Relaxed structures: amorphous W74N26

A learned potential made each cell by melting and quenching, and DFT then relaxed it at 0 K.

A cell of the glass, with its volume free (26 N and 74 W atoms), relaxed in r2SCAN:
100
Lattice="11.2376 0 0 0 11.2376 0 0 0 11.2376" pbc="T T T"
W 4.468 1.123 0.026
W 8.732 9.159 0.125
W 0.584 7.804 0.165
W 1.777 0.984 0.422
N 0.072 2.033 0.446
W 7.343 2.006 0.439
W 10.428 5.494 0.528
N 6.292 5.354 0.922
N 10.236 10.41 0.864
W 3.148 7.897 1.1
W 8.096 4.572 1.309
W 1.166 3.581 1.514
W 6.104 9.18 1.52
W 5.466 3.573 1.586
W 0.809 9.837 1.806
W 9.983 2.514 1.928
N 8.023 8.994 2.072
W 8.573 11.049 2.097
W 5.849 0.56 2.279
W 1.359 6.08 2.289
W 8.617 6.993 2.266
W 3.411 10.537 2.304
N 3.449 6.353 2.377
W 3.372 2.064 2.55
N 4.398 8.75 2.54
N 10.17 0.712 3.046
W 0.975 0.915 3.148
W 7.636 2.653 3.125
W 10.955 7.878 3.217
W 3.474 4.659 3.32
W 10.17 4.771 3.305
N 2.872 0.515 3.896
W 2.972 7.873 3.905
N 7.576 6.872 4.013
W 7.983 8.984 4.131
W 1.06 3.358 4.173
W 5.325 9.394 4.237
W 5.447 2.844 4.347
W 7.712 4.877 4.521
W 10.545 10.382 4.486
W 7.186 0.448 4.627
W 9.841 2.086 4.595
W 1.965 10.187 4.844
N 4.519 4.616 5.034
W 1.065 5.76 5.013
W 4.513 0.4 5.147
N 4.681 7.547 5.111
W 9.537 6.698 5.15
N 8.577 10.273 5.526
W 3.151 3.174 5.846
W 0.749 8.135 5.813
W 6.628 7.286 5.867
W 3.547 6.116 6.101
W 0.807 1.328 6.224
W 7.628 2.629 6.208
W 10.124 4.156 6.332
W 9.355 0.534 6.627
N 2.97 1.434 6.744
W 5.764 4.482 6.683
W 9.178 8.63 6.785
W 4.496 8.744 6.823
W 6.761 10.365 6.909
N 4.757 10.812 7.051
N 1.86 6.209 7.189
W 1.375 4.165 7.305
W 2.764 10.836 7.442
W 0.192 9.977 7.487
W 8.143 5.915 7.582
W 11.054 6.527 7.617
N 8.716 3.837 7.689
N 6.352 2.857 7.819
W 5.27 6.347 8.429
W 2.522 7.835 8.434
W 11.184 1.248 8.6
W 2.471 2.204 8.629
W 7.058 8.284 8.628
N 7.029 0.084 8.677
W 8.038 1.896 8.831
N 1.713 9.683 8.909
W 8.905 10.386 8.887
N 2.048 4.168 9.329
N 0.677 7.041 9.417
W 5.725 3.644 9.476
N 4.258 2.322 9.601
N 9.85 2.453 9.622
W 9.169 4.554 9.599
N 3.659 6.667 9.599
W 9.745 7.573 9.558
W 0.369 3.484 10.243
W 4.966 8.502 10.208
N 7.543 3.509 10.309
W 0.048 10.173 10.256
N 4.699 10.559 10.25
W 7.439 6.496 10.565
W 2.816 10.079 10.613
W 6.747 10.835 10.622
W 1.945 5.775 10.672
W 9.623 0.857 10.925
W 3.289 3.491 11.112
W 4.681 5.835 11.185

A cell of the glass, with its volume free (26 N and 74 W atoms), relaxed in r2SCAN:
100
Lattice="11.1893 0 0 0 11.1893 0 0 0 11.1893" pbc="T T T"
W 9.912 2.204 0.103
N 10.666 5.572 0.167
W 8.79 9.529 0.166
N 9.635 0.235 0.387
N 0.584 2.992 0.542
W 4.159 3.493 0.879
W 1.953 1.414 0.968
W 6.782 2.545 0.978
W 9.03 4.735 1.039
W 2.086 7.402 1.132
W 7.765 7.306 1.167
N 0.947 9.107 1.23
W 0.994 4.939 1.413
W 4.734 7.971 1.408
W 6.609 9.958 1.529
W 10.497 7.599 1.589
N 4.572 10.182 1.576
W 6.277 5.271 1.73
W 11.019 10.671 1.67
W 2.645 10.008 2.043
N 6.517 0.84 2.068
W 8.606 0.878 2.075
W 4.457 1.164 2.371
W 11.025 2.784 2.533
W 3.741 5.668 2.608
N 0.834 6.786 2.809
W 2.612 3.268 3.131
W 7.995 3.473 3.233
W 9.085 9.286 3.235
W 8.69 6.255 3.361
N 4.565 7.5 3.464
W 6.565 7.916 3.51
N 7.007 9.922 3.543
W 1.732 0.854 3.615
W 5.322 3.549 3.639
W 2.549 7.732 3.863
N 8.384 1.605 3.987
W 10.335 0.603 4.18
W 1.2 5.228 4.182
W 6.395 1.038 4.308
W 3.876 10.633 4.482
W 10.822 7.567 4.595
W 0.994 9.736 4.564
N 8.638 4.652 4.695
W 6.656 5.399 5.144
W 3.821 1.957 5.277
W 1.027 2.74 5.375
W 9.458 2.752 5.415
W 3.746 4.802 5.512
W 4.789 7.304 5.523
W 6.255 9.876 5.48
W 9.665 5.751 5.945
W 8.132 7.924 5.853
W 9.805 9.983 6.095
N 9.508 0.804 6.153
N 1.77 4.847 6.206
W 1.656 7.022 6.34
W 1.734 0.213 6.44
W 3.274 9.186 6.542
W 6.159 2.865 6.586
N 7.041 4.675 6.969
W 7.598 0.436 7.096
N 4.473 2.13 7.327
W 0.16 4.256 7.433
W 4.722 0.11 7.454
W 10.818 1.629 7.581
W 0.469 9.064 7.597
W 6.044 8.628 7.743
W 8.582 3.497 7.801
W 5.337 5.71 7.881
W 2.586 2.189 7.964
N 9.652 5.221 7.996
W 2.669 5.124 8.135
W 7.915 6.291 8.118
N 8.746 1.626 8.419
N 4.193 9.519 8.403
W 8.924 8.77 8.481
W 3.32 7.659 8.728
N 10.814 7.766 8.986
W 4.786 3.526 9.051
N 0.88 4.64 9.187
W 9.567 11.147 9.372
W 1.321 0.235 9.506
W 7.038 2.008 9.545
N 10.997 1.503 9.639
W 6.913 10.365 9.596
N 5.399 0.399 9.657
W 1.087 6.353 10.156
W 6.548 7.68 10.156
N 2.068 8.146 10.241
W 3.894 1.406 10.281
W 6.936 4.914 10.335
W 9.414 6.812 10.306
W 2.081 3.548 10.359
W 0.239 9.076 10.409
N 4.564 7.776 10.515
W 4.109 5.726 10.704
W 4.465 9.78 10.702
N 8.29 3.32 10.764
N 2.716 11.02 10.95

A cell of the glass, with its volume free (26 N and 74 W atoms), relaxed in r2SCAN:
100
Lattice="11.1641 0 0 0 11.1641 0 0 0 11.1641" pbc="T T T"
W 8.304 3.403 0.401
W 0.128 3.483 0.397
N 5.026 0.521 0.494
N 7.047 9.887 0.537
W 3.337 10.573 0.475
W 7.314 6.116 0.67
W 7.035 0.854 0.91
W 9.16 10.216 1.038
W 4.514 5.775 1.074
W 9.995 5.586 1.232
W 1.882 5.685 1.25
W 5.691 8.478 1.375
W 2.74 2.929 1.489
W 2.793 8.231 1.858
W 5.856 3.619 2.005
N 11.028 10.168 2.002
W 0.561 0.961 2.102
W 11.125 8.053 2.11
N 4.207 9.767 2.129
W 9.417 1.96 2.363
N 8.294 0.288 2.61
W 8.503 7.506 2.62
W 4.759 0.643 2.657
N 0.454 6.005 2.656
W 0.743 3.718 2.868
N 4.099 2.509 2.961
W 8.208 4.601 2.979
W 6.04 6.463 3.245
W 7.231 9.766 3.222
W 3.668 4.613 3.533
W 6.944 1.718 3.609
W 4.545 8.699 3.81
W 0.875 9.797 3.878
W 1.893 6.742 3.965
N 2.513 8.752 3.975
W 10.409 5.528 4.197
N 4.058 6.568 4.227
W 0.405 1.409 4.776
W 9.774 8.452 4.779
W 6.485 4.245 4.896
N 10.872 3.637 5.035
W 4.271 2.23 5.075
W 8.989 2.914 5.104
W 8.272 0.048 5.18
W 1.684 3.709 5.231
W 5.432 10.855 5.205
N 4.636 4.337 5.496
W 6.974 8.496 5.602
N 3.596 0.446 5.741
N 4.888 8.795 5.731
N 6.359 6.477 5.848
N 0.502 9.051 5.781
N 9.889 1.108 5.854
W 8.399 6.109 5.873
W 4.257 6.196 6.237
N 2.254 6.632 6.226
W 6.645 1.877 6.443
W 1.939 10.687 6.394
W 0.29 6.997 6.467
N 3.009 3.106 6.602
W 10.251 10.313 6.576
N 1.209 1.307 6.761
W 10.478 4.473 6.879
W 4.745 3.56 7.53
N 9.762 6.23 7.505
N 2.587 9.135 7.501
W 7.287 10.477 7.476
W 2.06 4.838 7.552
W 4.748 8.997 7.643
W 7.635 4.04 7.662
W 4.731 0.637 7.804
W 9.253 1.691 7.76
W 6.601 6.903 7.95
W 9.096 8.064 7.869
N 5.882 5.072 8.119
W 2.474 2.055 8.185
W 2.64 7.275 8.265
N 9.424 3.69 8.459
W 0.376 0.497 8.578
W 0.507 8.896 8.55
W 0.151 3.22 9.082
W 2.842 10.394 9.126
N 5.901 8.479 9.19
W 7.058 1.671 9.271
W 9.283 10.305 9.307
W 8.963 5.542 9.591
W 0.67 5.763 9.834
W 5.697 10.453 10.045
W 2.906 4.22 10.126
W 6.024 4.46 10.074
N 4.348 5.671 10.217
W 4.431 1.895 10.287
W 4.371 7.727 10.285
W 7.597 8.372 10.38
W 9.782 1.274 10.744
W 1.704 1.462 10.729
W 10.034 7.839 10.749
W 1.669 7.998 10.705
N 6.408 2.665 11.085
W 0.455 10.233 11.147

A cell of the glass, with its volume free (26 N and 74 W atoms), relaxed in r2SCAN:
100
Lattice="11.1831 0 0 0 11.1831 0 0 0 11.1831" pbc="T T T"
W 3.483 8.665 0.015
W 7.685 4.645 0.066
W 0.613 7.119 0.081
W 1.74 10.597 0.238
W 7.421 9.029 0.43
W 3.1 1.739 0.478
W 5.119 10.845 0.494
N 5.059 1.873 0.722
W 9.632 2.615 0.745
N 9.262 10.078 0.727
W 1.076 3.699 0.837
N 7.037 11.177 1.146
W 7.012 2.149 1.198
W 9.966 5.399 1.434
W 3.365 6.226 1.508
W 10.611 0.15 1.67
W 9.734 8.29 1.916
N 0.114 2.217 1.975
N 3.358 8.262 2
W 7.641 6.565 2.156
W 5.407 8.123 2.188
N 1.962 4.806 2.259
W 5.655 4.827 2.333
N 8.674 1.908 2.377
W 1.148 9.263 2.377
N 7.675 8.732 2.524
W 1.73 1.181 2.677
W 0.789 6.5 2.69
W 4.803 1.561 2.839
W 3.631 10.392 2.8
W 8.219 3.926 3.03
N 10.478 9.855 3.093
W 6.585 10.47 3.052
N 4.402 3.457 3.168
W 0.276 3.846 3.388
W 2.961 7.664 3.869
W 3.077 4.682 4.032
W 9.66 6.212 4.012
W 7.748 1.401 4.069
N 2.059 2.824 4.059
W 5.257 6.42 4.468
W 7.474 8.143 4.472
W 10.83 8.639 4.67
W 5.611 3.477 4.833
N 10.822 2.594 4.877
N 9.14 0.481 4.957
N 8.015 3.286 5.044
W 5.076 9.115 5.038
W 3.023 1.335 5.135
W 2.011 10.123 5.148
W 5.578 0.556 5.312
N 1.659 8.082 5.332
W 11.072 0.641 5.453
W 7.515 5.411 5.478
W 0.818 6.166 5.507
W 9.827 4.15 5.765
W 1.281 3.376 5.943
W 8.167 10.237 5.898
W 3.756 4.972 6.618
W 8.984 7.468 6.595
N 10.897 7.853 6.641
N 5.454 3.706 6.835
W 7.293 2.678 6.924
W 2.92 7.763 6.885
W 5.605 6.948 6.978
N 4.774 8.698 7.088
W 3.856 10.436 7.159
W 4.376 2.077 7.332
W 10.932 9.85 7.401
W 1.511 0.972 7.534
N 6.925 5.643 7.523
W 6.587 0.296 7.898
W 10.472 2.971 8.004
N 1.292 3.108 7.982
W 1.337 5.289 8.029
W 9.363 0.549 8.122
W 8.686 5.098 8.238
N 1.841 7.295 8.494
N 8.699 7.18 8.606
W 8.243 9.209 8.632
W 5.77 4.481 8.717
W 10.825 7.322 8.731
W 1.735 9.342 8.912
W 2.923 3.322 9.111
W 3.601 6.177 9.269
W 3.409 0.32 9.42
W 8.205 2.629 9.517
W 5.73 9.479 9.515
W 5.672 1.881 9.819
N 4.707 7.823 9.769
W 0.1 0.846 9.907
N 11.018 2.797 10.244
W 10.64 4.786 10.173
W 10.36 9.509 10.35
W 8.138 0.195 10.579
W 8.813 6.99 10.609
N 2.492 6.679 10.949
N 2.871 3.708 11.122
W 5.853 6.705 11.051
W 4.827 4.132 11.155

A cell of the glass, with its volume free (26 N and 74 W atoms), relaxed in r2SCAN:
100
Lattice="11.1467 0 0 0 11.1467 0 0 0 11.1467" pbc="T T T"
W 4.966 10.625 0.001
N 3.602 7.333 0.318
W 5.618 3.857 0.572
W 2.683 3.659 0.723
W 7.622 7.694 0.695
W 8.229 4.965 0.913
W 7.326 10.571 1.045
W 2.889 9.162 1.097
W 9.72 9.15 1.119
N 9.942 3.746 1.182
W 8.344 2.17 1.324
W 5.294 8.31 1.381
W 0.091 2.243 1.527
W 0.709 10.569 1.524
W 5.527 1.584 1.67
W 2.895 0.919 1.794
W 0.684 7.631 1.755
W 3.02 6.389 2.08
W 0.372 4.935 2.331
N 2.347 4.536 2.549
W 9.478 0.143 2.636
W 6.201 6.096 2.735
N 8.079 5.181 2.91
W 9.154 6.912 2.924
W 4.912 10.497 2.905
W 4.306 4.142 3.027
W 7.003 3.442 3.189
W 7.472 8.956 3.207
W 1.896 2.81 3.573
W 2.362 9.34 3.635
W 7.25 0.779 3.756
N 10.324 4.187 3.786
W 10.581 9.047 3.831
W 0.675 0.339 3.954
W 4.944 2.021 4.343
W 9.873 2.277 4.33
W 1.301 7.095 4.395
N 4.024 9.934 4.711
W 8.689 4.772 4.833
W 3.979 6.442 4.88
W 6.879 7.218 5.134
W 3.016 0.559 5.161
W 0.347 4.572 5.341
W 6.063 9.898 5.411
W 5.708 4.561 5.498
N 2.242 5.575 5.545
W 9.168 10.737 5.532
N 7.284 0.389 5.782
W 3.058 3.689 5.792
W 10 6.92 5.792
N 5.12 7.87 5.753
N 9.794 8.91 5.808
W 7.237 2.526 6.012
W 0.815 2.058 6.245
N 9.871 1.452 6.276
W 0.65 9.34 6.407
W 3.475 9.021 6.478
N 2.763 1.849 6.817
W 9.628 3.314 7.146
N 0.17 5.833 7.097
W 8.107 8.36 7.13
W 4.823 1.807 7.214
W 7.868 5.544 7.152
W 2.058 6.77 7.266
W 5.252 6.657 7.585
W 2.25 0.076 7.712
W 7.268 11.046 7.773
W 10.57 0.29 7.883
N 6.847 2.048 8.017
N 4.692 8.559 8.183
N 0.144 2.33 8.261
N 10.758 9.293 8.308
W 0.734 4.339 8.391
W 10.47 7.243 8.411
W 4.778 10.586 8.431
N 4.336 3.156 8.556
N 8.545 4.241 8.646
W 6.317 3.943 8.724
W 3.646 4.971 8.918
N 8.798 0.021 9.086
N 1.365 7.552 9.176
W 7.798 6.396 9.526
W 3.275 8.13 9.542
W 6.274 8.674 9.605
W 8.842 9.164 9.606
N 0.459 0.076 9.744
N 11 5.551 9.756
N 1.935 4.015 10.02
W 6.781 1.375 10.074
W 4.199 2.047 10.226
W 9.789 3.705 10.244
W 0.57 9.144 10.198
W 1.089 2.023 10.316
W 2.552 10.951 10.263
N 8.591 2.2 10.397
N 6.82 4.925 10.481
W 1.749 6.091 10.596
W 5.172 6.285 10.637
W 9.793 0.488 10.764
W 10.047 6.684 11.082

A cell of the glass, with its volume free (26 N and 74 W atoms), relaxed in r2SCAN:
100
Lattice="11.1651 0 0 0 11.1651 0 0 0 11.1651" pbc="T T T"
W 0.872 9.871 0.02
W 3.896 8.02 0.094
W 7.667 10.683 0.092
W 1.5 4.085 0.156
W 6.654 8.29 0.181
W 9.66 8.405 0.327
W 5.946 5.828 0.606
W 3.203 10.868 0.569
W 8.688 1.872 0.76
W 5.799 3.176 0.867
N 0.49 8.144 1.003
W 5.557 0.642 1.107
N 4.3 4.524 1.207
W 0.545 1.437 1.258
W 10.1 4.018 1.404
W 8.282 6.571 1.602
W 3.207 2.203 1.674
W 0.261 6.263 1.772
N 3.913 9.244 1.761
W 9.782 10.749 1.871
W 3.232 5.809 2.252
W 2.053 8.429 2.285
W 7.487 9.375 2.418
W 5.209 7.847 2.466
W 7.63 3.958 2.665
N 5.908 10.815 2.882
W 7.484 1.056 3.013
W 1.21 4.01 2.953
W 10.161 2.162 3.31
W 10.114 8.267 3.269
W 3.748 10.692 3.252
N 7.687 5.806 3.511
W 0.629 10.541 3.599
N 3.835 1.594 3.673
W 5.539 2.705 3.768
W 9.811 5.451 3.798
N 2.494 9.314 4.047
W 1.851 1.737 4.18
W 1.021 6.808 4.337
W 5.654 5.357 4.43
W 7.486 7.558 4.362
N 8.76 1.486 4.636
W 9.037 10.491 4.559
N 7.032 3.698 4.781
W 3.808 7.836 4.755
W 6.094 10.177 4.802
W 2.847 5.047 4.972
N 9.187 8.436 5.104
W 0.32 4.15 5.444
W 4.307 0.831 5.592
N 5.786 8.346 5.633
W 10.79 1.063 5.744
W 7.152 1.511 5.85
N 9.568 5.081 5.816
W 2.17 10.312 5.838
N 4.573 4.303 5.855
W 10.944 9.132 6.033
N 7.55 10.684 6.12
W 7.669 4.537 6.458
N 1.998 4.118 6.653
W 1.762 2.101 6.846
W 9.085 7.04 6.779
W 1.853 7.485 6.806
N 10.789 2.803 6.853
W 6.53 6.86 6.906
W 4.373 9.024 7.075
W 4.847 2.786 7.189
W 4.092 5.704 7.33
W 9.022 10.983 7.432
N 6.9 2.984 7.538
N 9.366 8.92 7.578
W 10.169 4.726 7.783
W 8.947 2.404 7.858
W 3.472 0.438 8.019
W 0.637 10.882 8.049
N 6.031 9.226 8.218
W 1.666 4.968 8.58
N 9.88 6.579 8.608
N 5.263 0.998 8.748
N 10.346 1.088 8.715
N 3.908 4.062 8.712
N 1.427 7.295 8.746
W 10.852 8.46 8.917
W 7.823 9.142 8.948
W 6.074 4.632 8.994
W 2.551 9.185 9.115
W 5.282 7.395 9.189
N 1.302 3.139 9.409
W 7.998 6.552 9.538
W 6.774 1.675 9.804
N 8.52 2.621 9.843
W 5.2 10.33 9.789
W 1.797 1.257 9.91
W 4.149 2.277 10.06
W 10.58 2.785 10.112
W 9.961 11.016 10.206
W 3.775 5.181 10.437
W 10.426 5.691 10.4
W 1.606 6.995 10.72
W 8.066 4.287 10.836
